Relaxed structures from a DFT study of Os on Ni's site at the 1/2⟨110⟩ edge dislocation in Ni (Fm-3m)

They can include metastable forms and reference structures, such as a clean host or a free molecule. Learned potentials proposed many of the starting structures, and made any amorphous part.

The defect in the dipole's cell (Ni743Os, net moment 477.4 μB), relaxed in RPBE with the first 506 atoms held:
744
Lattice="39.1815 0 0 0.065 24.6281 2.177 0 0 8.7077" pbc="T T T"
Ni 5.108 1.244 0.644
Ni 7.734 1.296 0.631
Ni 10.379 1.299 0.629
Ni 13.014 1.258 0.639
Ni 28.683 6.847 0.636
Ni 23.668 6.92 0.636
Ni 26.174 6.865 0.636
Ni 31.193 6.863 0.636
Ni 33.701 6.915 0.635
Ni 21.172 7.009 0.636
Ni 36.202 7.001 0.634
Ni 18.698 7.128 0.649
Ni 38.684 7.111 0.64
Ni 33.866 0.796 0.716
Ni 36.464 0.9 0.699
Ni 39.068 1.021 0.682
Ni 2.495 1.144 0.663
Ni 15.633 1.165 0.658
Ni 1.95 7.242 0.672
Ni 16.267 7.271 0.694
Ni 4.35 7.377 0.751
Ni 13.881 7.39 0.792
Ni 6.726 7.414 0.866
Ni 9.112 7.386 0.933
Ni 11.504 7.396 0.901
Ni 17.029 3.124 1.344
Ni 3.725 3.226 1.322
Ni 14.4 3.247 1.309
Ni 6.372 3.305 1.284
Ni 9.052 3.316 1.261
Ni 11.738 3.307 1.273
Ni 32.53 2.794 1.404
Ni 35.106 2.874 1.392
Ni 37.691 2.981 1.375
Ni 1.107 3.103 1.352
Ni 24.971 8.947 1.364
Ni 27.45 8.913 1.356
Ni 29.931 8.911 1.356
Ni 32.411 8.943 1.363
Ni 22.498 9.021 1.375
Ni 34.887 9.013 1.372
Ni 20.04 9.131 1.393
Ni 37.35 9.117 1.386
Ni 0.614 9.246 1.412
Ni 17.6 9.268 1.424
Ni 34.765 15.207 1.408
Ni 3.046 9.382 1.454
Ni 15.171 9.404 1.471
Ni 5.475 9.473 1.51
Ni 12.743 9.474 1.529
Ni 37.196 15.342 1.452
Ni 0.458 15.472 1.48
Ni 2.919 15.581 1.495
Ni 15.308 15.595 1.495
Ni 5.393 15.655 1.505
Ni 7.874 15.692 1.512
Ni 10.355 15.694 1.513
Ni 12.835 15.663 1.506
Ni 7.901 9.487 1.557
Ni 10.321 9.48 1.565
Ni 7.706 5.32 1.839
Ni 10.4 5.315 1.826
Ni 4.979 5.29 1.928
Ni 13.115 5.297 1.888
Ni 18.449 5.08 2.047
Ni 2.304 5.186 2.016
Ni 15.824 5.208 1.991
Ni 26.131 4.813 2.101
Ni 28.675 4.793 2.104
Ni 31.219 4.811 2.102
Ni 23.583 4.872 2.093
Ni 33.765 4.868 2.095
Ni 21.026 4.964 2.076
Ni 36.318 4.956 2.081
Ni 38.884 5.065 2.058
Ni 31.156 10.986 2.083
Ni 33.618 11.035 2.101
Ni 36.073 11.129 2.122
Ni 38.519 11.255 2.146
Ni 6.521 23.87 2.143
Ni 9.123 23.899 2.14
Ni 11.729 23.88 2.143
Ni 1.777 11.389 2.175
Ni 16.441 11.41 2.183
Ni 4.22 11.498 2.208
Ni 13.998 11.509 2.219
Ni 6.668 11.551 2.242
Ni 35.863 17.345 2.189
Ni 38.304 17.478 2.225
Ni 1.602 17.592 2.234
Ni 4.101 17.68 2.233
Ni 6.608 17.737 2.232
Ni 11.627 17.743 2.233
Ni 14.134 17.693 2.233
Ni 9.118 17.758 2.233
Ni 35.293 23.446 2.207
Ni 37.903 23.568 2.189
Ni 1.325 23.69 2.171
Ni 3.924 23.797 2.155
Ni 14.329 23.814 2.152
Ni 9.111 11.559 2.261
Ni 11.552 11.55 2.251
Ni 1.19 1.083 2.85
Ni 3.801 1.199 2.83
Ni 14.324 1.217 2.825
Ni 6.419 1.277 2.813
Ni 9.055 1.302 2.806
Ni 11.7 1.285 2.81
Ni 29.938 6.85 2.813
Ni 24.92 6.888 2.813
Ni 27.428 6.852 2.813
Ni 32.447 6.885 2.813
Ni 22.418 6.961 2.812
Ni 34.953 6.954 2.812
Ni 19.931 7.065 2.817
Ni 37.446 7.053 2.812
Ni 0.732 7.174 2.829
Ni 17.476 7.196 2.843
Ni 34.812 13.142 2.85
Ni 35.164 0.845 2.885
Ni 37.765 0.959 2.868
Ni 3.156 7.313 2.882
Ni 15.07 7.342 2.914
Ni 37.253 13.266 2.881
Ni 0.512 13.399 2.909
Ni 2.961 13.516 2.931
Ni 15.26 13.531 2.935
Ni 5.305 19.762 2.947
Ni 7.85 19.805 2.942
Ni 10.393 19.809 2.942
Ni 12.938 19.773 2.947
Ni 5.539 7.412 2.986
Ni 12.693 7.405 3.028
Ni 5.42 13.593 2.951
Ni 7.882 13.627 2.967
Ni 10.342 13.628 2.97
Ni 12.802 13.6 2.956
Ni 36.792 19.465 3.01
Ni 0.195 19.583 2.977
Ni 2.755 19.685 2.958
Ni 7.917 7.398 3.088
Ni 10.31 7.385 3.107
Ni 7.709 3.316 3.446
Ni 10.396 3.313 3.439
Ni 38.988 3.041 3.541
Ni 18.335 3.058 3.535
Ni 2.413 3.166 3.515
Ni 15.718 3.189 3.505
Ni 5.044 3.275 3.48
Ni 13.074 3.287 3.467
Ni 26.21 8.926 3.536
Ni 28.69 8.908 3.532
Ni 31.171 8.923 3.536
Ni 23.733 8.979 3.546
Ni 33.65 8.973 3.544
Ni 31.243 2.767 3.585
Ni 33.817 2.83 3.576
Ni 36.397 2.925 3.561
Ni 21.267 9.072 3.56
Ni 36.121 9.061 3.555
Ni 18.818 9.197 3.583
Ni 38.576 9.179 3.574
Ni 1.832 9.315 3.608
Ni 16.385 9.34 3.623
Ni 35.98 15.273 3.609
Ni 38.416 15.409 3.645
Ni 3.975 21.765 3.647
Ni 6.55 21.832 3.638
Ni 11.697 21.841 3.638
Ni 14.274 21.78 3.647
Ni 9.123 21.859 3.636
Ni 4.26 9.437 3.658
Ni 13.957 9.45 3.677
Ni 6.689 9.487 3.714
Ni 9.111 9.482 3.743
Ni 11.531 9.481 3.729
Ni 1.686 15.53 3.666
Ni 4.155 15.623 3.677
Ni 14.072 15.634 3.678
Ni 6.633 15.678 3.686
Ni 9.115 15.697 3.69
Ni 11.595 15.683 3.687
Ni 35.373 21.423 3.711
Ni 37.983 21.548 3.684
Ni 1.394 21.666 3.663
Ni 9.055 5.318 4.001
Ni 11.751 5.312 4.023
Ni 6.346 5.315 4.052
Ni 14.48 5.262 4.12
Ni 19.742 5.019 4.241
Ni 37.598 5.008 4.248
Ni 0.997 5.125 4.218
Ni 17.145 5.144 4.201
Ni 3.63 5.245 4.156
Ni 24.858 4.838 4.275
Ni 27.404 4.798 4.28
Ni 29.947 4.797 4.28
Ni 32.491 4.835 4.277
Ni 22.306 4.915 4.263
Ni 35.04 4.909 4.266
Ni 32.387 11.005 4.269
Ni 34.847 11.077 4.288
Ni 37.297 11.19 4.31
Ni 0.557 11.322 4.337
Ni 17.661 11.343 4.344
Ni 34.66 17.274 4.329
Ni 2.625 23.747 4.339
Ni 5.222 23.839 4.325
Ni 15.63 23.765 4.337
Ni 7.821 23.89 4.318
Ni 10.426 23.895 4.318
Ni 13.029 23.852 4.323
Ni 2.998 11.449 4.368
Ni 5.444 11.532 4.402
Ni 12.774 11.536 4.413
Ni 15.22 11.467 4.377
Ni 7.89 11.559 4.431
Ni 10.331 11.557 4.436
Ni 37.078 17.414 4.389
Ni 0.359 17.538 4.409
Ni 2.849 17.64 4.411
Ni 5.354 17.713 4.409
Ni 12.881 17.723 4.41
Ni 7.863 17.752 4.409
Ni 10.373 17.755 4.41
Ni 33.986 23.393 4.394
Ni 36.598 23.506 4.375
Ni 39.206 23.63 4.357
Ni 39.068 1.021 5.036
Ni 2.495 1.144 5.017
Ni 5.109 1.244 4.998
Ni 15.633 1.165 5.012
Ni 7.734 1.296 4.985
Ni 10.379 1.299 4.983
Ni 13.014 1.258 4.993
Ni 28.683 6.847 4.99
Ni 23.668 6.92 4.989
Ni 26.174 6.865 4.99
Ni 31.193 6.863 4.99
Ni 33.701 6.915 4.989
Ni 21.172 7.009 4.99
Ni 36.202 7.001 4.988
Ni 18.698 7.128 5.003
Ni 38.684 7.111 4.994
Ni 1.95 7.242 5.026
Ni 16.267 7.271 5.048
Ni 33.589 13.097 5.01
Ni 36.033 13.2 5.043
Ni 33.866 0.796 5.069
Ni 36.464 0.9 5.053
Ni 4.35 7.376 5.105
Ni 13.881 7.39 5.146
Ni 38.473 13.333 5.073
Ni 1.735 13.461 5.097
Ni 16.486 13.479 5.1
Ni 4.189 13.56 5.118
Ni 6.651 13.615 5.137
Ni 9.112 13.63 5.148
Ni 11.572 13.618 5.142
Ni 14.032 13.571 5.123
Ni 1.477 19.636 5.143
Ni 4.031 19.727 5.128
Ni 14.212 19.741 5.128
Ni 6.578 19.788 5.12
Ni 9.122 19.812 5.119
Ni 11.665 19.796 5.121
Ni 6.726 7.414 5.22
Ni 35.48 19.403 5.214
Ni 38.089 19.525 5.168
Ni 9.112 7.386 5.287
Ni 11.504 7.395 5.255
Ni 6.372 3.305 5.638
Ni 9.051 3.316 5.615
Ni 11.738 3.307 5.626
Ni 35.106 2.874 5.746
Ni 37.691 2.981 5.728
Ni 1.107 3.103 5.706
Ni 17.029 3.124 5.698
Ni 3.725 3.226 5.675
Ni 14.4 3.247 5.663
Ni 24.971 8.947 5.717
Ni 27.45 8.913 5.71
Ni 29.931 8.911 5.71
Ni 32.411 8.943 5.716
Ni 22.498 9.021 5.729
Ni 34.887 9.013 5.726
Ni 20.04 9.131 5.746
Ni 37.35 9.117 5.739
Ni 32.53 2.794 5.758
Ni 0.614 9.246 5.765
Ni 17.6 9.268 5.778
Ni 3.046 9.382 5.808
Ni 15.171 9.404 5.825
Ni 34.765 15.207 5.761
Ni 37.196 15.342 5.806
Ni 0.458 15.472 5.834
Ni 2.919 15.581 5.849
Ni 15.308 15.595 5.849
Ni 0.1 21.609 5.85
Ni 2.686 21.719 5.832
Ni 5.263 21.803 5.819
Ni 12.985 21.815 5.818
Ni 7.837 21.851 5.813
Ni 10.41 21.855 5.814
Ni 5.475 9.473 5.864
Ni 7.901 9.487 5.911
Ni 10.321 9.48 5.919
Ni 12.743 9.474 5.883
Ni 5.393 15.655 5.858
Ni 7.874 15.692 5.866
Ni 10.355 15.694 5.867
Ni 12.835 15.663 5.86
Ni 36.681 21.485 5.874
Ni 7.706 5.32 6.193
Ni 10.4 5.315 6.18
Ni 13.115 5.297 6.241
Ni 15.824 5.208 6.345
Ni 4.98 5.29 6.282
Ni 23.583 4.872 6.447
Ni 33.765 4.868 6.449
Ni 21.026 4.964 6.43
Ni 36.318 4.956 6.435
Ni 18.449 5.08 6.401
Ni 38.884 5.065 6.412
Ni 2.304 5.186 6.37
Ni 31.156 10.986 6.437
Ni 26.131 4.813 6.455
Ni 28.675 4.793 6.458
Ni 31.219 4.811 6.456
Ni 33.618 11.035 6.455
Ni 36.073 11.129 6.476
Ni 38.519 11.255 6.5
Ni 1.777 11.389 6.529
Ni 16.441 11.41 6.537
Ni 35.863 17.345 6.543
Ni 37.903 23.568 6.542
Ni 1.325 23.69 6.525
Ni 3.924 23.797 6.508
Ni 14.329 23.814 6.506
Ni 6.521 23.87 6.497
Ni 9.123 23.899 6.494
Ni 11.729 23.88 6.496
Ni 4.22 11.498 6.562
Ni 13.998 11.509 6.572
Ni 6.668 11.551 6.596
Ni 9.111 11.559 6.614
Ni 11.552 11.55 6.605
Ni 38.304 17.478 6.579
Ni 1.602 17.592 6.588
Ni 4.101 17.68 6.587
Ni 6.608 17.737 6.586
Ni 11.627 17.743 6.587
Ni 14.134 17.693 6.587
Ni 9.118 17.758 6.587
Ni 35.293 23.446 6.561
Ni 35.164 0.845 7.239
Ni 37.765 0.959 7.222
Ni 1.19 1.083 7.204
Ni 3.801 1.199 7.184
Ni 14.324 1.217 7.179
Ni 6.419 1.277 7.167
Ni 9.056 1.302 7.16
Ni 11.699 1.285 7.164
Ni 29.938 6.85 7.167
Ni 24.92 6.888 7.167
Ni 27.428 6.852 7.167
Ni 32.447 6.885 7.167
Ni 22.418 6.961 7.166
Ni 34.953 6.954 7.166
Ni 19.931 7.065 7.171
Ni 37.446 7.053 7.167
Ni 0.732 7.174 7.183
Ni 17.476 7.196 7.197
Ni 3.156 7.313 7.236
Ni 34.812 13.142 7.204
Ni 37.253 13.266 7.235
Ni 15.07 7.342 7.268
Ni 5.539 7.412 7.34
Ni 0.512 13.399 7.263
Ni 2.961 13.516 7.285
Ni 15.26 13.531 7.289
Ni 5.42 13.593 7.305
Ni 7.882 13.627 7.321
Ni 10.342 13.628 7.324
Ni 12.802 13.6 7.31
Ni 0.195 19.583 7.331
Ni 2.755 19.685 7.312
Ni 5.305 19.762 7.3
Ni 7.85 19.805 7.296
Ni 10.393 19.809 7.296
Ni 12.938 19.773 7.301
Ni 7.917 7.398 7.442
Ni 12.694 7.405 7.382
Ni 36.792 19.465 7.364
Ni 10.31 7.385 7.461
Ni 5.044 3.275 7.834
Ni 7.709 3.316 7.8
Ni 10.396 3.314 7.793
Ni 13.074 3.287 7.821
Ni 31.243 2.767 7.939
Ni 33.817 2.83 7.93
Ni 36.397 2.925 7.915
Ni 38.988 3.041 7.895
Ni 18.335 3.058 7.889
Ni 2.413 3.167 7.869
Ni 15.718 3.19 7.859
Ni 26.21 8.926 7.89
Ni 28.69 8.908 7.886
Ni 31.171 8.923 7.89
Ni 23.733 8.979 7.9
Ni 33.65 8.973 7.898
Ni 21.267 9.072 7.914
Ni 36.121 9.061 7.909
Ni 18.818 9.197 7.937
Ni 38.576 9.179 7.928
Ni 1.832 9.315 7.962
Ni 16.385 9.34 7.977
Ni 4.26 9.437 8.012
Ni 13.957 9.45 8.031
Ni 35.98 15.273 7.963
Ni 38.416 15.409 7.999
Ni 1.686 15.53 8.02
Ni 4.155 15.623 8.031
Ni 14.072 15.634 8.032
Ni 6.633 15.678 8.04
Ni 9.115 15.697 8.045
Ni 11.595 15.683 8.042
Ni 37.984 21.548 8.038
Ni 1.394 21.666 8.017
Ni 3.975 21.765 8.001
Ni 6.55 21.832 7.992
Ni 11.697 21.841 7.992
Ni 14.274 21.78 8.001
Ni 9.123 21.859 7.99
Ni 6.689 9.487 8.068
Ni 9.111 9.482 8.098
Ni 11.531 9.481 8.083
Ni 35.373 21.423 8.065
Ni 6.346 5.315 8.406
Ni 9.054 5.318 8.355
Ni 11.751 5.312 8.377
Ni 3.63 5.245 8.51
Ni 14.48 5.262 8.474
Ni 24.858 4.838 8.629
Ni 27.404 4.798 8.634
Ni 29.947 4.797 8.635
Ni 32.491 4.835 8.631
Ni 22.306 4.915 8.617
Ni 35.04 4.909 8.62
Ni 19.742 5.019 8.595
Ni 37.598 5.008 8.602
Ni 0.997 5.125 8.572
Ni 17.145 5.144 8.556
Ni 32.387 11.005 8.623
Ni 34.847 11.077 8.642
Ni 37.297 11.19 8.664
Ni 0.557 11.322 8.691
Ni 17.661 11.343 8.698
Ni 2.998 11.449 8.722
Ni 15.22 11.467 8.731
Ni 34.66 17.274 8.683
Ni 37.078 17.414 8.743
Ni 33.986 23.393 8.749
Ni 36.598 23.506 8.729
Ni 39.206 23.63 8.711
Ni 2.625 23.747 8.694
Ni 5.222 23.839 8.679
Ni 15.63 23.765 8.691
Ni 7.821 23.89 8.672
Ni 10.426 23.895 8.672
Ni 13.029 23.852 8.677
Ni 5.444 11.532 8.757
Ni 12.774 11.536 8.767
Ni 7.89 11.559 8.785
Ni 10.331 11.557 8.79
Ni 0.359 17.538 8.763
Ni 2.85 17.64 8.765
Ni 5.354 17.713 8.763
Ni 12.881 17.723 8.764
Ni 7.863 17.752 8.763
Ni 10.373 17.755 8.764
Ni 33.589 13.097 9.364
Ni 36.033 13.2 9.397
Ni 38.473 13.333 9.427
Ni 1.735 13.461 9.452
Ni 16.486 13.479 9.454
Ni 4.189 13.56 9.472
Ni 6.651 13.615 9.491
Ni 9.112 13.63 9.502
Ni 11.572 13.618 9.496
Ni 14.032 13.571 9.477
Ni 38.089 19.525 9.522
Ni 1.477 19.636 9.497
Ni 4.031 19.727 9.482
Ni 14.212 19.741 9.482
Ni 6.578 19.788 9.475
Ni 9.121 19.812 9.473
Ni 11.665 19.796 9.475
Ni 35.48 19.403 9.569
Ni 36.681 21.485 10.228
Ni 0.1 21.609 10.204
Ni 2.686 21.719 10.186
Ni 5.263 21.803 10.173
Ni 12.985 21.815 10.173
Ni 7.837 21.851 10.168
Ni 10.41 21.855 10.168
Ni 26.063 0.735 0.725
Ni 28.673 0.715 0.731
Ni 31.271 0.73 0.727
Ni 23.459 0.804 0.714
Ni 20.854 0.915 0.7
Ni 18.247 1.038 0.679
Ni 25.065 15.124 1.345
Ni 24.807 2.798 1.403
Ni 27.383 2.755 1.409
Ni 29.957 2.753 1.41
Ni 22.227 2.882 1.39
Ni 19.636 2.994 1.37
Ni 32.334 15.127 1.35
Ni 22.634 15.202 1.402
Ni 20.206 15.35 1.449
Ni 17.766 15.489 1.479
Ni 28.695 17.224 1.927
Ni 26.295 17.227 1.965
Ni 31.087 17.194 1.987
Ni 23.775 11.04 2.103
Ni 26.235 10.99 2.083
Ni 28.695 10.975 2.074
Ni 21.321 11.138 2.125
Ni 23.911 17.196 2.102
Ni 33.466 17.216 2.102
Ni 18.879 11.272 2.152
Ni 21.529 17.341 2.184
Ni 19.103 17.492 2.223
Ni 16.629 17.608 2.233
Ni 27.421 23.326 2.244
Ni 30.054 23.31 2.239
Ni 24.775 23.366 2.231
Ni 32.68 23.352 2.227
Ni 22.148 23.465 2.212
Ni 19.54 23.582 2.188
Ni 16.931 23.709 2.169
Ni 16.941 1.103 2.846
Ni 29.918 13.046 2.788
Ni 25.033 13.071 2.814
Ni 27.477 13.052 2.786
Ni 32.364 13.067 2.815
Ni 27.364 0.716 2.904
Ni 29.971 0.714 2.907
Ni 24.76 0.765 2.895
Ni 32.569 0.758 2.899
Ni 22.159 0.854 2.884
Ni 19.553 0.973 2.867
Ni 22.587 13.145 2.85
Ni 20.147 13.277 2.882
Ni 17.708 13.417 2.911
Ni 20.641 19.475 3.015
Ni 18.051 19.599 2.98
Ni 15.488 19.701 2.959
Ni 34.149 19.347 3.077
Ni 23.296 19.351 3.106
Ni 26.039 19.309 3.21
Ni 28.733 19.293 3.212
Ni 31.431 19.288 3.178
Ni 26.277 15.129 3.494
Ni 28.698 15.126 3.475
Ni 31.12 15.117 3.501
Ni 28.67 2.747 3.586
Ni 23.518 2.835 3.574
Ni 26.095 2.77 3.583
Ni 20.933 2.935 3.558
Ni 23.85 15.148 3.56
Ni 33.55 15.157 3.557
Ni 21.423 15.277 3.606
Ni 18.99 15.424 3.643
Ni 16.539 15.547 3.665
Ni 32.74 21.32 3.747
Ni 22.066 21.432 3.72
Ni 19.452 21.562 3.686
Ni 16.857 21.684 3.663
Ni 24.712 21.338 3.768
Ni 27.4 21.303 3.788
Ni 30.077 21.291 3.778
Ni 27.499 17.226 4.108
Ni 29.896 17.211 4.122
Ni 25.115 17.195 4.205
Ni 32.277 17.189 4.22
Ni 25.005 11.009 4.269
Ni 27.465 10.979 4.252
Ni 29.925 10.976 4.253
Ni 22.546 11.083 4.291
Ni 20.099 11.203 4.314
Ni 22.734 17.275 4.322
Ni 20.327 17.425 4.388
Ni 17.871 17.554 4.408
Ni 15.384 17.655 4.411
Ni 26.091 23.33 4.41
Ni 28.736 23.31 4.419
Ni 31.37 23.324 4.412
Ni 23.461 23.402 4.396
Ni 20.845 23.518 4.376
Ni 18.234 23.647 4.356
Ni 18.248 1.038 5.033
Ni 28.699 13.046 4.959
Ni 23.81 13.096 5.012
Ni 26.256 13.056 4.973
Ni 31.141 13.051 4.976
Ni 21.366 13.207 5.043
Ni 26.061 0.732 5.078
Ni 28.667 0.708 5.082
Ni 31.27 0.73 5.081
Ni 23.461 0.802 5.068
Ni 20.858 0.91 5.052
Ni 18.929 13.349 5.074
Ni 16.768 19.654 5.145
Ni 21.948 19.411 5.232
Ni 19.343 19.54 5.174
Ni 24.664 19.313 5.327
Ni 32.795 19.306 5.306
Ni 27.409 19.293 5.395
Ni 30.074 19.286 5.385
Ni 22.227 2.881 5.744
Ni 19.636 2.994 5.724
Ni 25.067 15.13 5.7
Ni 27.492 15.123 5.655
Ni 29.91 15.119 5.659
Ni 32.335 15.127 5.704
Ni 24.807 2.798 5.756
Ni 27.382 2.753 5.762
Ni 29.956 2.752 5.763
Ni 22.636 15.209 5.758
Ni 20.209 15.353 5.804
Ni 17.767 15.489 5.833
Ni 15.564 21.736 5.831
Ni 26.049 21.302 5.944
Ni 31.412 21.297 5.942
Ni 23.387 21.37 5.911
Ni 34.061 21.365 5.905
Ni 20.757 21.496 5.877
Ni 18.153 21.625 5.851
Ni 28.738 21.294 5.962
Ni 26.314 17.203 6.315
Ni 28.702 17.221 6.281
Ni 31.09 17.194 6.341
Ni 26.235 10.989 6.436
Ni 28.696 10.973 6.427
Ni 23.93 17.215 6.429
Ni 23.775 11.039 6.457
Ni 21.321 11.138 6.479
Ni 18.879 11.272 6.505
Ni 33.467 17.216 6.456
Ni 21.543 17.352 6.539
Ni 19.54 23.582 6.543
Ni 16.931 23.709 6.523
Ni 19.107 17.492 6.578
Ni 16.631 17.608 6.587
Ni 27.408 23.312 6.591
Ni 30.055 23.31 6.594
Ni 24.775 23.362 6.575
Ni 32.68 23.352 6.581
Ni 22.156 23.454 6.562
Ni 27.481 13.042 7.138
Ni 29.92 13.045 7.141
Ni 22.16 0.853 7.238
Ni 19.553 0.973 7.219
Ni 16.941 1.103 7.2
Ni 22.585 13.145 7.203
Ni 25.034 13.068 7.167
Ni 32.365 13.067 7.169
Ni 20.147 13.276 7.236
Ni 27.364 0.716 7.258
Ni 29.97 0.713 7.259
Ni 24.761 0.764 7.251
Ni 32.569 0.758 7.253
Ni 17.708 13.417 7.265
Ni 18.052 19.599 7.335
Ni 15.488 19.701 7.312
Ni 34.15 19.347 7.43
Ni 20.645 19.476 7.38
Ni 26.031 19.292 7.527
Ni 31.43 19.288 7.534
Ni 23.315 19.353 7.45
Ni 28.739 19.287 7.578
Ni 26.286 15.107 7.846
Ni 28.702 15.121 7.828
Ni 28.67 2.748 7.94
Ni 23.517 2.836 7.928
Ni 26.095 2.771 7.937
Ni 20.933 2.935 7.911
Ni 31.122 15.117 7.855
Ni 23.85 15.152 7.904
Ni 33.55 15.157 7.911
Ni 21.422 15.277 7.959
Ni 18.99 15.424 7.997
Ni 16.539 15.547 8.019
Ni 19.453 21.562 8.041
Ni 16.857 21.684 8.017
Ni 24.715 21.328 8.112
Ni 27.402 21.3 8.126
Ni 30.076 21.291 8.134
Ni 32.741 21.321 8.1
Ni 22.06 21.434 8.063
Ni 25.124 17.173 8.526
Ni 27.506 17.21 8.464
Ni 29.898 17.209 8.478
Ni 25.005 11.008 8.623
Ni 27.465 10.977 8.607
Ni 29.925 10.977 8.607
Ni 22.546 11.082 8.645
Ni 32.278 17.189 8.575
Ni 20.099 11.202 8.668
Ni 22.743 17.27 8.673
Ni 20.333 17.425 8.74
Ni 23.465 23.401 8.749
Ni 20.847 23.517 8.73
Ni 18.234 23.647 8.71
Ni 17.873 17.554 8.762
Ni 15.384 17.654 8.764
Ni 26.092 23.331 8.765
Ni 28.732 23.307 8.771
Ni 31.37 23.324 8.766
Ni 28.697 13.047 9.314
Ni 26.257 13.054 9.328
Ni 31.141 13.052 9.33
Ni 23.809 13.098 9.362
Ni 21.365 13.205 9.396
Ni 18.928 13.348 9.428
Ni 19.339 19.539 9.527
Ni 16.765 19.654 9.498
Ni 21.985 19.412 9.587
Os 24.696 19.297 9.697
Ni 27.376 19.298 9.738
Ni 30.081 19.285 9.739
Ni 32.8 19.307 9.659
Ni 27.486 15.13 10.011
Ni 29.908 15.12 10.014
Ni 20.761 21.495 10.232
Ni 18.153 21.625 10.205
Ni 15.564 21.736 10.185
Ni 26.052 21.316 10.307
Ni 28.733 21.294 10.315
Ni 31.413 21.296 10.296
Ni 23.388 21.378 10.266
Ni 34.061 21.366 10.259
